Relaxed structures from a DFT study of these cases:
- phenylphosphonic acid adsorbed on amorphous Al2O3 with 7.2 OH per nm²
- the reaction PhPO3H2 → PC6H6O3* + H* (PhPO3H2 = phenylphosphonic acid) on amorphous Al2O3 with 7.2 OH per nm²
- the reaction OH* + PhPO3H2 → C6H6O3P* + H2O (PhPO3H2 = phenylphosphonic acid) on amorphous Al2O3 with 7.2 OH per nm²
- the reaction PhPO3H2 → C6H6O3P* + H* (by O-H scission; PhPO3H2 = phenylphosphonic acid) on amorphous Al2O3 with 7.2 OH per nm²

They can include metastable forms and reference structures, such as a clean host or a free molecule. Learned potentials proposed many of the starting structures, and made any amorphous part.

A slab (Al36C6H21O64P), relaxed in r2SCAN+rVV10 with the first 52 atoms held:
128
Lattice="10.3634 0 0 -0.0736 10.699 0 0 0 32.5" pbc="T T F"
H 0.559 4.656 6
H 9.607 0.713 6.198
H 5.632 10.403 6.731
O 0.467 5.129 6.828
O 9.748 10.666 6.761
H 9.216 6.821 7.071
O 5.081 10.394 7.52
H 5.85 3.325 7.611
H 1.074 0.032 7.696
O 8.667 6.339 7.703
O 9.895 2.857 7.856
O 7.309 9.059 7.923
O 7.394 1.112 8.008
O 5.21 2.731 8.013
O 2.407 3.369 8.13
Al 9.449 4.684 8.081
Al 1.776 5.05 8.104
O 2.843 6.349 8.106
Al 8.641 10.293 8.097
O 1.708 0.529 8.281
Al 1.059 2.227 8.485
Al 5.694 1.061 8.626
O 7.882 4.029 8.639
O 9.609 8.793 8.656
Al 8.473 2.212 8.85
Al 5.698 9.097 8.78
Al 8.071 7.672 8.858
O 3.776 9.044 9.201
Al 3.864 3.176 9.336
O 0.419 4.942 9.326
O 9.387 0.712 9.424
Al 3.141 7.388 9.432
O 4.031 1.361 9.509
O 6.329 7.542 9.528
Al 2.936 10.63 9.5
O 5.972 10.427 9.972
Al 6.879 4.149 10.114
O 0.801 2.328 10.245
O 5.134 4.168 10.174
Al 10.305 8.272 10.16
O 1.593 7.613 10.329
O 9.011 7.104 10.36
O 7.605 2.534 10.503
O 2.728 4.054 10.619
Al 0.226 0.58 10.739
O 4.096 6.629 10.674
Al 0.954 4.024 10.782
O 1.936 10.629 10.955
O 7.274 5.504 11.122
Al 5.875 6.843 11.183
O 9.971 9.604 11.252
Al 4.009 4.947 11.604
Al 5.888 10.114 11.643
Al 8.889 5.93 11.715
O 10.063 4.544 11.956
Al 8.016 1.814 12.088
Al 2.005 7.282 12.072
O 9.734 1.312 12.207
O 6.368 8.442 12.207
O 4.385 10.551 12.495
O 6.877 0.557 12.583
O 2.477 5.653 12.563
O 5.234 5.977 12.619
O 0.303 7.452 12.665
Al 2.552 10.399 12.681
O 4.507 3.585 12.783
Al 10.103 9.145 12.903
O 2.768 8.536 13.053
O 7.653 3.097 13.218
O 2.294 1.452 13.302
O 8.645 5.963 13.51
O 0.899 10.243 13.524
Al 0.384 1.228 13.711
Al 3.521 2.549 13.783
Al 6.029 3.344 13.793
Al 9.632 4.382 13.839
Al 7.077 8.459 13.887
Al 5.365 0.225 14.033
O 8.823 8.632 13.963
Al 2.256 5.405 14.292
Al 5.166 6.133 14.325
O 0.172 2.888 14.394
Al 9.952 7.03 14.403
O 5.068 1.906 14.487
O 0.557 5.506 14.564
H 1.613 3.347 14.794
O 2.572 3.711 14.783
O 6.615 9.962 14.783
O 5.995 4.687 14.922
O 3.511 6.547 14.874
O 6.5 7.135 14.878
Al 2.868 8.334 14.916
O 3.887 9.997 14.904
O 9.434 0.812 14.954
O 1.02 8.036 15.143
O 8.643 4.18 15.396
Al 7.535 5.604 15.499
Al 9.174 2.497 15.688
Al 8.024 10.626 15.662
H 3.912 10.042 15.876
O 8.965 6.843 15.964
H 0.916 8.224 16.084
O 7.61 1.584 16.272
H 8.653 7.715 16.31
O 3.027 8.571 16.689
H 6.994 1.903 16.934
O 8.385 9.407 16.853
H 3.256 7.818 17.231
O 9.926 2.552 17.331
O 7.087 5.489 17.283
H 9.456 6.136 17.336
H 0.333 3.118 17.434
H 8.967 9.629 17.582
H 9.007 3.072 18.079
O 9.434 5.645 18.213
P 7.986 5.056 18.428
O 8.136 3.544 18.64
H 6.547 7.481 18.916
C 7.314 5.743 19.927
C 6.668 6.981 19.87
C 6.176 7.557 21.033
H 5.67 8.514 20.987
C 7.462 5.09 21.15
H 7.955 4.126 21.184
C 6.968 5.672 22.309
C 6.327 6.904 22.251
H 5.939 7.354 23.157
H 7.079 5.162 23.259

A slab (Al36C6H21O64P), relaxed in r2SCAN+rVV10 with the first 52 atoms held:
128
Lattice="10.3634 0 0 -0.0736 10.699 0 0 0 32.5" pbc="T T F"
H 0.559 4.656 6
H 9.607 0.713 6.198
H 5.632 10.403 6.731
O 0.467 5.129 6.828
O 9.748 10.666 6.761
H 9.216 6.821 7.071
O 5.081 10.394 7.52
H 5.85 3.325 7.611
H 1.074 0.032 7.696
O 8.667 6.339 7.703
O 9.895 2.857 7.856
O 7.309 9.059 7.923
O 7.394 1.112 8.008
O 5.21 2.731 8.013
O 2.407 3.369 8.13
Al 9.449 4.684 8.081
Al 1.776 5.05 8.104
O 2.843 6.349 8.106
Al 8.641 10.293 8.097
O 1.708 0.529 8.281
Al 1.059 2.227 8.485
Al 5.694 1.061 8.626
O 7.882 4.029 8.639
O 9.609 8.793 8.656
Al 8.473 2.212 8.85
Al 5.698 9.097 8.78
Al 8.071 7.672 8.858
O 3.776 9.044 9.201
Al 3.864 3.176 9.336
O 0.419 4.942 9.326
O 9.387 0.712 9.424
Al 3.141 7.388 9.432
O 4.031 1.361 9.509
O 6.329 7.542 9.528
Al 2.936 10.63 9.5
O 5.972 10.427 9.972
Al 6.879 4.149 10.114
O 0.801 2.328 10.245
O 5.134 4.168 10.174
Al 10.305 8.272 10.16
O 1.593 7.613 10.329
O 9.011 7.104 10.36
O 7.605 2.534 10.503
O 2.728 4.054 10.619
Al 0.226 0.58 10.739
O 4.096 6.629 10.674
Al 0.954 4.024 10.782
O 1.936 10.629 10.955
O 7.274 5.504 11.122
Al 5.875 6.843 11.183
O 9.971 9.604 11.252
Al 4.009 4.947 11.604
Al 8.879 5.937 11.691
Al 5.951 10.136 11.662
O 10.067 4.571 11.968
Al 8.083 1.776 12.073
Al 1.975 7.272 12.074
O 9.833 1.36 12.243
O 6.339 8.412 12.174
O 7.223 0.336 12.469
O 2.449 5.646 12.557
O 5.233 5.947 12.603
O 4.45 10.554 12.554
O 0.286 7.488 12.729
Al 2.558 10.403 12.698
O 4.484 3.572 12.792
Al 10.046 9.182 12.9
O 2.784 8.511 13.026
O 7.561 3.007 13.204
O 2.288 1.457 13.262
O 8.631 5.984 13.492
O 0.888 10.207 13.545
Al 0.443 1.195 13.8
Al 3.437 2.608 13.832
Al 5.97 3.292 13.805
Al 9.726 4.436 13.816
Al 7.025 8.547 13.83
O 8.78 8.685 13.994
Al 5.062 0.168 14.235
Al 2.265 5.354 14.294
Al 5.125 6.128 14.294
O 0.267 2.939 14.397
O 4.981 1.893 14.531
Al 9.979 7.116 14.5
O 0.562 5.575 14.575
H 1.191 3.249 14.754
O 2.606 3.758 14.832
O 3.488 6.56 14.842
O 6.467 7.163 14.766
O 6.436 9.981 14.781
O 9.329 0.935 14.926
O 6.035 4.717 14.91
Al 2.833 8.329 14.86
O 3.441 10.124 14.88
Al 7.625 5.684 15.039
O 8.623 4.205 15.268
O 1.042 8.084 15.297
H 2.841 0.042 15.384
Al 7.919 10.677 15.589
Al 8.998 2.543 15.734
O 8.83 6.786 15.935
O 1.745 0.832 16.017
H 0.853 8.571 16.122
O 7.455 1.607 16.231
H 8.526 7.63 16.333
O 3.442 8.304 16.657
O 8.352 9.478 16.769
H 6.78 1.82 16.884
H 3.254 2.786 16.972
H 3.486 7.411 17.01
H 2.701 8.879 17.229
O 9.784 2.812 17.289
H 10.12 3.7 17.422
H 8.985 9.723 17.45
P 1.757 0.37 17.472
O 1.648 9.553 17.649
C 3.811 2.213 17.706
H 5.4 3.648 17.827
H 0.117 1.795 17.912
C 3.315 0.984 18.152
C 5.028 2.691 18.18
O 0.571 0.926 18.299
C 4.059 0.241 19.071
C 5.768 1.941 19.091
H 3.609 9.984 19.413
C 5.282 0.713 19.532
H 6.721 2.309 19.454
H 5.86 0.124 20.234

A slab (Al36C6H21O64P), relaxed in r2SCAN+rVV10 with the first 52 atoms held:
128
Lattice="10.3634 0 0 -0.0736 10.699 0 0 0 32.5" pbc="T T F"
H 0.559 4.656 6
H 9.607 0.713 6.198
H 5.632 10.403 6.731
O 0.467 5.129 6.828
O 9.748 10.666 6.761
H 9.216 6.821 7.071
O 5.081 10.394 7.52
H 5.85 3.325 7.611
H 1.074 0.032 7.696
O 8.667 6.339 7.703
O 9.895 2.857 7.856
O 7.309 9.059 7.923
O 7.394 1.112 8.008
O 5.21 2.731 8.013
O 2.407 3.369 8.13
Al 9.449 4.684 8.081
Al 1.776 5.05 8.104
O 2.843 6.349 8.106
Al 8.641 10.293 8.097
O 1.708 0.529 8.281
Al 1.059 2.227 8.485
Al 5.694 1.061 8.626
O 7.882 4.029 8.639
O 9.609 8.793 8.656
Al 8.473 2.212 8.85
Al 5.698 9.097 8.78
Al 8.071 7.672 8.858
O 3.776 9.044 9.201
Al 3.864 3.176 9.336
O 0.419 4.942 9.326
O 9.387 0.712 9.424
Al 3.141 7.388 9.432
O 4.031 1.361 9.509
O 6.329 7.542 9.528
Al 2.936 10.63 9.5
O 5.972 10.427 9.972
Al 6.879 4.149 10.114
O 0.801 2.328 10.245
O 5.134 4.168 10.174
Al 10.305 8.272 10.16
O 1.593 7.613 10.329
O 9.011 7.104 10.36
O 7.605 2.534 10.503
O 2.728 4.054 10.619
Al 0.226 0.58 10.739
O 4.096 6.629 10.674
Al 0.954 4.024 10.782
O 1.936 10.629 10.955
O 7.274 5.504 11.122
Al 5.875 6.843 11.183
O 9.971 9.604 11.252
Al 4.009 4.947 11.604
Al 5.899 10.118 11.647
Al 8.885 5.941 11.713
O 10.044 4.538 11.952
Al 8.03 1.814 12.079
Al 1.997 7.272 12.081
O 9.756 1.329 12.222
O 6.369 8.434 12.198
O 4.394 10.537 12.504
O 6.901 0.559 12.572
O 2.477 5.649 12.563
O 5.243 5.953 12.622
O 4.51 3.547 12.741
O 0.281 7.441 12.661
Al 2.558 10.39 12.684
Al 10.095 9.133 12.898
O 2.76 8.53 13.058
O 7.669 3.116 13.193
O 2.3 1.435 13.324
O 8.617 5.972 13.51
O 0.895 10.222 13.525
Al 0.419 1.202 13.714
Al 6.019 3.332 13.729
Al 3.494 2.588 13.825
Al 9.59 4.397 13.811
Al 7.066 8.447 13.88
O 8.809 8.673 13.97
Al 5.34 0.22 14.052
Al 2.256 5.347 14.303
Al 5.14 6.115 14.327
O 0.244 2.911 14.405
Al 9.961 7.026 14.424
O 5.079 1.911 14.485
O 0.539 5.489 14.525
H 1.194 3.266 14.678
O 2.605 3.726 14.794
O 6.603 9.951 14.766
O 5.964 4.645 14.938
O 3.497 6.545 14.872
O 6.484 7.113 14.854
Al 2.862 8.319 14.929
O 3.87 9.994 14.921
O 9.459 0.875 14.962
O 1.011 8.034 15.148
O 8.611 4.151 15.359
Al 7.594 5.664 15.473
Al 8.051 10.594 15.606
Al 9.091 2.492 15.763
O 8.967 6.82 15.932
H 3.892 10.06 15.891
H 0.843 8.301 16.06
O 7.578 1.517 16.256
H 5.649 3.808 16.376
H 8.709 7.651 16.383
H 6.801 1.864 16.713
O 3.051 8.558 16.697
O 8.489 9.412 16.802
O 7.051 5.58 17.234
O 5.819 3.4 17.276
H 3.036 7.779 17.252
O 9.739 2.669 17.423
H 0.138 3.243 17.537
H 8.819 9.696 17.654
H 8.719 3.205 18.136
P 6.713 4.41 18.122
H 5.231 6.827 18.441
O 7.874 3.616 18.722
C 5.068 6.231 19.332
C 5.721 5.003 19.472
H 3.734 7.643 20.234
C 4.233 6.687 20.342
C 5.538 4.241 20.626
H 6.057 3.297 20.736
C 4.046 5.923 21.488
C 4.7 4.704 21.631
H 3.393 6.28 22.275
H 4.559 4.114 22.528

A slab (Al36C6H21O64P), relaxed in r2SCAN+rVV10 with the first 52 atoms held:
128
Lattice="10.3634 0 0 -0.0736 10.699 0 0 0 32.5" pbc="T T F"
H 0.559 4.656 6
H 9.607 0.713 6.198
H 5.632 10.403 6.731
O 0.467 5.129 6.828
O 9.748 10.666 6.761
H 9.216 6.821 7.071
O 5.081 10.394 7.52
H 5.85 3.325 7.611
H 1.074 0.032 7.696
O 8.667 6.339 7.703
O 9.895 2.857 7.856
O 7.309 9.059 7.923
O 7.394 1.112 8.008
O 5.21 2.731 8.013
O 2.407 3.369 8.13
Al 9.449 4.684 8.081
Al 1.776 5.05 8.104
O 2.843 6.349 8.106
Al 8.641 10.293 8.097
O 1.708 0.529 8.281
Al 1.059 2.227 8.485
Al 5.694 1.061 8.626
O 7.882 4.029 8.639
O 9.609 8.793 8.656
Al 8.473 2.212 8.85
Al 5.698 9.097 8.78
Al 8.071 7.672 8.858
O 3.776 9.044 9.201
Al 3.864 3.176 9.336
O 0.419 4.942 9.326
O 9.387 0.712 9.424
Al 3.141 7.388 9.432
O 4.031 1.361 9.509
O 6.329 7.542 9.528
Al 2.936 10.63 9.5
O 5.972 10.427 9.972
Al 6.879 4.149 10.114
O 0.801 2.328 10.245
O 5.134 4.168 10.174
Al 10.305 8.272 10.16
O 1.593 7.613 10.329
O 9.011 7.104 10.36
O 7.605 2.534 10.503
O 2.728 4.054 10.619
Al 0.226 0.58 10.739
O 4.096 6.629 10.674
Al 0.954 4.024 10.782
O 1.936 10.629 10.955
O 7.274 5.504 11.122
Al 5.875 6.843 11.183
O 9.971 9.604 11.252
Al 4.009 4.947 11.604
Al 5.905 10.109 11.647
Al 8.886 5.935 11.71
O 10.047 4.545 11.946
Al 8.025 1.83 12.093
Al 1.989 7.268 12.07
O 9.745 1.311 12.214
O 6.397 8.443 12.214
O 2.465 5.646 12.54
O 4.4 10.518 12.527
O 6.878 0.573 12.587
O 5.231 5.977 12.625
O 0.295 7.457 12.673
Al 2.557 10.402 12.672
O 4.535 3.555 12.76
Al 10.093 9.133 12.891
O 2.76 8.545 13.028
O 7.678 3.126 13.214
O 2.316 1.42 13.334
O 8.638 5.992 13.494
O 0.889 10.221 13.55
Al 0.408 1.22 13.707
Al 3.509 2.588 13.828
Al 6.036 3.344 13.792
Al 9.573 4.417 13.83
Al 7.085 8.438 13.913
Al 5.401 0.236 14.026
O 8.839 8.667 14.004
O 0.251 2.944 14.311
Al 2.254 5.339 14.274
Al 5.162 6.116 14.337
O 5.077 1.894 14.499
Al 9.93 7.032 14.451
H 1.176 3.275 14.634
O 0.555 5.538 14.551
O 2.616 3.735 14.769
O 3.479 6.572 14.815
Al 2.871 8.293 14.849
O 6.632 9.967 14.789
O 9.46 0.903 14.948
O 6.007 4.679 14.94
O 6.468 7.141 14.897
O 3.889 9.881 14.982
O 1.031 8.115 15.239
O 8.653 4.161 15.414
H 0.654 8.963 15.51
Al 7.537 5.599 15.609
Al 8.066 10.648 15.631
Al 9.181 2.517 15.848
H 3.937 10.099 15.922
O 8.929 6.796 15.962
O 7.614 1.564 16.291
H 8.691 7.623 16.422
O 3.109 8.261 16.823
O 8.557 9.472 16.816
H 6.89 1.82 16.873
H 3.775 7.539 17.138
O 10.218 2.444 17.231
H 3.178 4.241 17.229
H 2.264 7.982 17.197
H 2.348 1.925 17.301
O 6.986 5.547 17.337
C 3.801 3.462 17.646
O 4.56 6.366 17.584
H 8.947 9.799 17.628
C 3.344 2.147 17.672
H 0.082 3.266 17.665
C 5.062 3.786 18.138
P 5.651 5.484 18.075
H 3.799 0.122 18.243
C 4.154 1.147 18.194
C 5.42 1.46 18.691
C 5.872 2.774 18.666
H 6.047 0.681 19.11
H 6.853 3.016 19.061
O 6.031 5.809 19.597
H 6.948 6.094 19.665

A slab (Al36C6H21O64P), relaxed in r2SCAN+rVV10 with the first 52 atoms held:
128
Lattice="10.3634 0 0 -0.0736 10.699 0 0 0 32.5" pbc="T T F"
H 0.559 4.656 6
H 9.607 0.713 6.198
H 5.632 10.403 6.731
O 0.467 5.129 6.828
O 9.748 10.666 6.761
H 9.216 6.821 7.071
O 5.081 10.394 7.52
H 5.85 3.325 7.611
H 1.074 0.032 7.696
O 8.667 6.339 7.703
O 9.895 2.857 7.856
O 7.309 9.059 7.923
O 7.394 1.112 8.008
O 5.21 2.731 8.013
O 2.407 3.369 8.13
Al 9.449 4.684 8.081
Al 1.776 5.05 8.104
O 2.843 6.349 8.106
Al 8.641 10.293 8.097
O 1.708 0.529 8.281
Al 1.059 2.227 8.485
Al 5.694 1.061 8.626
O 7.882 4.029 8.639
O 9.609 8.793 8.656
Al 8.473 2.212 8.85
Al 5.698 9.097 8.78
Al 8.071 7.672 8.858
O 3.776 9.044 9.201
Al 3.864 3.176 9.336
O 0.419 4.942 9.326
O 9.387 0.712 9.424
Al 3.141 7.388 9.432
O 4.031 1.361 9.509
O 6.329 7.542 9.528
Al 2.936 10.63 9.5
O 5.972 10.427 9.972
Al 6.879 4.149 10.114
O 0.801 2.328 10.245
O 5.134 4.168 10.174
Al 10.305 8.272 10.16
O 1.593 7.613 10.329
O 9.011 7.104 10.36
O 7.605 2.534 10.503
O 2.728 4.054 10.619
Al 0.226 0.58 10.739
O 4.096 6.629 10.674
Al 0.954 4.024 10.782
O 1.936 10.629 10.955
O 7.274 5.504 11.122
Al 5.875 6.843 11.183
O 9.971 9.604 11.252
Al 4.009 4.947 11.604
Al 8.88 5.936 11.691
Al 5.951 10.134 11.658
O 10.064 4.567 11.968
Al 8.073 1.783 12.071
Al 1.974 7.27 12.077
O 9.819 1.365 12.231
O 6.343 8.412 12.172
O 7.2 0.355 12.479
O 4.449 10.551 12.537
O 2.446 5.642 12.555
O 5.232 5.949 12.607
O 0.276 7.48 12.721
Al 2.561 10.396 12.716
O 4.482 3.573 12.791
Al 10.047 9.177 12.9
O 2.773 8.504 13.041
O 7.567 3.02 13.204
O 2.276 1.463 13.259
O 8.624 5.976 13.494
O 0.88 10.214 13.546
Al 0.432 1.204 13.766
Al 3.435 2.605 13.827
Al 5.97 3.295 13.802
Al 9.718 4.428 13.816
Al 7.019 8.537 13.831
O 8.774 8.684 13.993
Al 5.078 0.172 14.211
Al 2.26 5.352 14.294
Al 5.116 6.128 14.299
O 0.263 2.934 14.397
O 4.985 1.893 14.522
Al 9.966 7.105 14.49
O 0.556 5.57 14.571
H 1.199 3.248 14.744
O 2.593 3.75 14.827
O 3.479 6.55 14.847
O 6.465 7.156 14.769
O 6.44 9.976 14.776
O 3.438 10.148 14.827
O 9.347 0.924 14.92
O 6.031 4.713 14.913
Al 2.834 8.332 14.892
Al 7.619 5.674 15.043
O 8.624 4.196 15.28
O 1.014 8.09 15.283
H 2.893 0.044 15.402
Al 7.93 10.665 15.573
Al 9.016 2.531 15.73
O 8.826 6.778 15.935
O 1.831 0.831 16.115
H 0.78 8.566 16.094
O 7.474 1.593 16.224
H 8.521 7.622 16.331
O 3.401 8.378 16.635
O 8.366 9.465 16.755
H 6.796 1.818 16.872
H 3.35 2.899 16.975
H 3.507 7.503 17.013
O 9.812 2.785 17.287
H 10.104 3.689 17.428
H 2.581 9.08 17.381
H 8.915 9.724 17.499
P 1.903 0.49 17.59
C 3.936 2.354 17.708
H 5.5 3.819 17.754
O 1.792 9.669 17.884
H 0.201 1.862 17.951
C 5.153 2.866 18.141
C 3.477 1.126 18.195
O 0.747 1.078 18.423
C 4.26 0.414 19.106
C 5.929 2.151 19.052
H 6.883 2.546 19.383
C 5.482 0.922 19.528
H 3.839 10.156 19.475
H 6.089 0.359 20.226

A slab (Al36C6H21O64P), relaxed in r2SCAN+rVV10 with the first 52 atoms held:
128
Lattice="10.3634 0 0 -0.0736 10.699 0 0 0 32.5" pbc="T T F"
H 0.559 4.656 6
H 9.607 0.713 6.198
H 5.632 10.403 6.731
O 0.467 5.129 6.828
O 9.748 10.666 6.761
H 9.216 6.821 7.071
O 5.081 10.394 7.52
H 5.85 3.325 7.611
H 1.074 0.032 7.696
O 8.667 6.339 7.703
O 9.895 2.857 7.856
O 7.309 9.059 7.923
O 7.394 1.112 8.008
O 5.21 2.731 8.013
O 2.407 3.369 8.13
Al 9.449 4.684 8.081
Al 1.776 5.05 8.104
O 2.843 6.349 8.106
Al 8.641 10.293 8.097
O 1.708 0.529 8.281
Al 1.059 2.227 8.485
Al 5.694 1.061 8.626
O 7.882 4.029 8.639
O 9.609 8.793 8.656
Al 8.473 2.212 8.85
Al 5.698 9.097 8.78
Al 8.071 7.672 8.858
O 3.776 9.044 9.201
Al 3.864 3.176 9.336
O 0.419 4.942 9.326
O 9.387 0.712 9.424
Al 3.141 7.388 9.432
O 4.031 1.361 9.509
O 6.329 7.542 9.528
Al 2.936 10.63 9.5
O 5.972 10.427 9.972
Al 6.879 4.149 10.114
O 0.801 2.328 10.245
O 5.134 4.168 10.174
Al 10.305 8.272 10.16
O 1.593 7.613 10.329
O 9.011 7.104 10.36
O 7.605 2.534 10.503
O 2.728 4.054 10.619
Al 0.226 0.58 10.739
O 4.096 6.629 10.674
Al 0.954 4.024 10.782
O 1.936 10.629 10.955
O 7.274 5.504 11.122
Al 5.875 6.843 11.183
O 9.971 9.604 11.252
Al 4.009 4.947 11.604
Al 5.902 10.115 11.645
Al 8.887 5.932 11.707
O 10.046 4.541 11.943
Al 8.03 1.831 12.09
Al 1.997 7.267 12.076
O 9.747 1.314 12.214
O 6.393 8.45 12.207
O 4.399 10.523 12.525
O 6.872 0.584 12.583
O 2.479 5.648 12.562
O 5.23 5.97 12.613
O 4.543 3.545 12.745
O 0.301 7.455 12.68
Al 2.557 10.406 12.678
Al 10.105 9.135 12.899
O 2.761 8.54 13.047
O 7.692 3.135 13.209
O 2.318 1.431 13.332
O 8.637 5.987 13.493
O 0.895 10.231 13.544
Al 0.407 1.222 13.711
Al 3.514 2.594 13.821
Al 6.042 3.35 13.773
Al 9.552 4.402 13.83
Al 7.089 8.458 13.9
Al 5.404 0.244 14.024
O 8.84 8.68 14.003
O 0.249 2.944 14.317
Al 2.258 5.337 14.299
Al 5.16 6.126 14.315
Al 9.941 7.019 14.445
O 5.087 1.904 14.507
O 0.549 5.513 14.547
H 1.164 3.277 14.64
O 2.645 3.735 14.788
O 6.64 9.982 14.787
O 9.444 0.92 14.946
O 6.001 4.684 14.917
O 3.493 6.571 14.854
O 6.477 7.142 14.851
Al 2.865 8.306 14.876
O 3.889 9.913 14.97
O 1.032 8.076 15.234
O 8.619 4.156 15.424
Al 7.523 5.625 15.581
Al 8.097 10.612 15.634
H 0.653 8.746 15.819
Al 9.177 2.518 15.875
H 3.891 10.162 15.902
O 8.932 6.791 15.953
O 7.658 1.509 16.392
H 8.698 7.638 16.385
O 3.115 8.361 16.805
O 8.664 9.414 16.766
H 6.926 1.774 16.949
H 4.656 4.181 16.851
H 4.079 8.093 17.175
O 10.222 2.553 17.25
O 6.827 5.688 17.27
H 2.493 7.777 17.253
H 2.639 2.854 17.4
H 0.232 3.413 17.447
O 5.358 7.793 17.654
H 8.544 9.565 17.704
C 4.101 4.386 17.759
C 2.973 3.634 18.073
P 5.882 6.482 18.152
C 4.512 5.417 18.607
C 2.261 3.897 19.238
H 1.39 3.297 19.479
O 6.674 6.81 19.505
H 7.31 6.117 19.712
C 3.781 5.688 19.77
C 2.666 4.925 20.085
H 4.098 6.489 20.428
H 2.114 5.13 20.995

A slab (Al36C6H21O64P), relaxed in r2SCAN+rVV10 with the first 52 atoms held:
128
Lattice="10.3634 0 0 -0.0736 10.699 0 0 0 32.5" pbc="T T F"
H 0.559 4.656 6
H 9.607 0.713 6.198
H 5.632 10.403 6.731
O 0.467 5.129 6.828
O 9.748 10.666 6.761
H 9.216 6.821 7.071
O 5.081 10.394 7.52
H 5.85 3.325 7.611
H 1.074 0.032 7.696
O 8.667 6.339 7.703
O 9.895 2.857 7.856
O 7.309 9.059 7.923
O 7.394 1.112 8.008
O 5.21 2.731 8.013
O 2.407 3.369 8.13
Al 9.449 4.684 8.081
Al 1.776 5.05 8.104
O 2.843 6.349 8.106
Al 8.641 10.293 8.097
O 1.708 0.529 8.281
Al 1.059 2.227 8.485
Al 5.694 1.061 8.626
O 7.882 4.029 8.639
O 9.609 8.793 8.656
Al 8.473 2.212 8.85
Al 5.698 9.097 8.78
Al 8.071 7.672 8.858
O 3.776 9.044 9.201
Al 3.864 3.176 9.336
O 0.419 4.942 9.326
O 9.387 0.712 9.424
Al 3.141 7.388 9.432
O 4.031 1.361 9.509
O 6.329 7.542 9.528
Al 2.936 10.63 9.5
O 5.972 10.427 9.972
Al 6.879 4.149 10.114
O 0.801 2.328 10.245
O 5.134 4.168 10.174
Al 10.305 8.272 10.16
O 1.593 7.613 10.329
O 9.011 7.104 10.36
O 7.605 2.534 10.503
O 2.728 4.054 10.619
Al 0.226 0.58 10.739
O 4.096 6.629 10.674
Al 0.954 4.024 10.782
O 1.936 10.629 10.955
O 7.274 5.504 11.122
Al 5.875 6.843 11.183
O 9.971 9.604 11.252
Al 4.009 4.947 11.604
Al 8.892 5.945 11.715
Al 5.894 10.143 11.65
O 10.03 4.52 11.923
Al 8.037 1.837 12.101
Al 1.987 7.257 12.067
O 9.737 1.304 12.206
O 6.358 8.458 12.2
O 4.384 10.553 12.504
O 6.864 0.619 12.576
O 2.455 5.629 12.567
O 5.226 5.977 12.616
O 0.266 7.397 12.635
Al 2.552 10.379 12.679
O 4.531 3.583 12.792
Al 10.096 9.105 12.9
O 2.755 8.511 13.04
O 2.286 1.437 13.315
O 7.748 3.134 13.302
O 8.599 5.897 13.505
O 0.905 10.203 13.502
Al 0.381 1.181 13.715
Al 9.542 4.297 13.75
Al 3.524 2.537 13.772
Al 6.051 3.335 13.818
Al 7.051 8.461 13.883
O 8.799 8.574 13.929
Al 5.336 0.216 14.063
Al 2.193 5.388 14.301
Al 5.124 6.125 14.318
O 0.06 2.841 14.368
Al 9.887 6.97 14.401
O 5.073 1.909 14.492
O 0.481 5.425 14.54
O 2.562 3.694 14.766
O 6.614 9.97 14.765
H 1.641 3.318 14.876
O 6.022 4.701 14.919
O 3.469 6.523 14.866
O 6.423 7.165 14.879
Al 2.826 8.313 14.904
O 3.863 9.99 14.895
O 9.484 0.68 14.968
O 0.975 7.959 15.105
O 8.67 4.217 15.579
Al 7.43 5.724 15.605
Al 8.009 10.603 15.692
Al 9.267 2.333 15.751
O 8.901 6.794 15.949
H 3.843 10.03 15.871
H 0.867 8.177 16.041
H 9.347 4.567 16.188
O 7.668 1.575 16.265
H 8.673 7.645 16.391
O 2.94 8.609 16.654
H 7.05 2.072 16.874
O 8.358 9.357 16.854
O 10.264 2.617 17.139
H 3.736 3.411 17.324
O 6.945 5.588 17.323
H 3.086 7.875 17.253
H 1.383 4.153 17.542
H 8.829 9.573 17.659
O 6.283 3.117 17.79
C 3.501 4.334 17.84
H 9.971 2.397 18.022
C 2.181 4.76 17.957
P 6.235 4.55 18.187
C 4.536 5.087 18.389
C 1.893 5.935 18.641
H 0.864 6.261 18.742
C 4.241 6.273 19.069
C 2.922 6.688 19.205
H 5.043 6.865 19.494
O 6.935 4.789 19.613
H 2.698 7.604 19.738
H 6.722 4.072 20.22
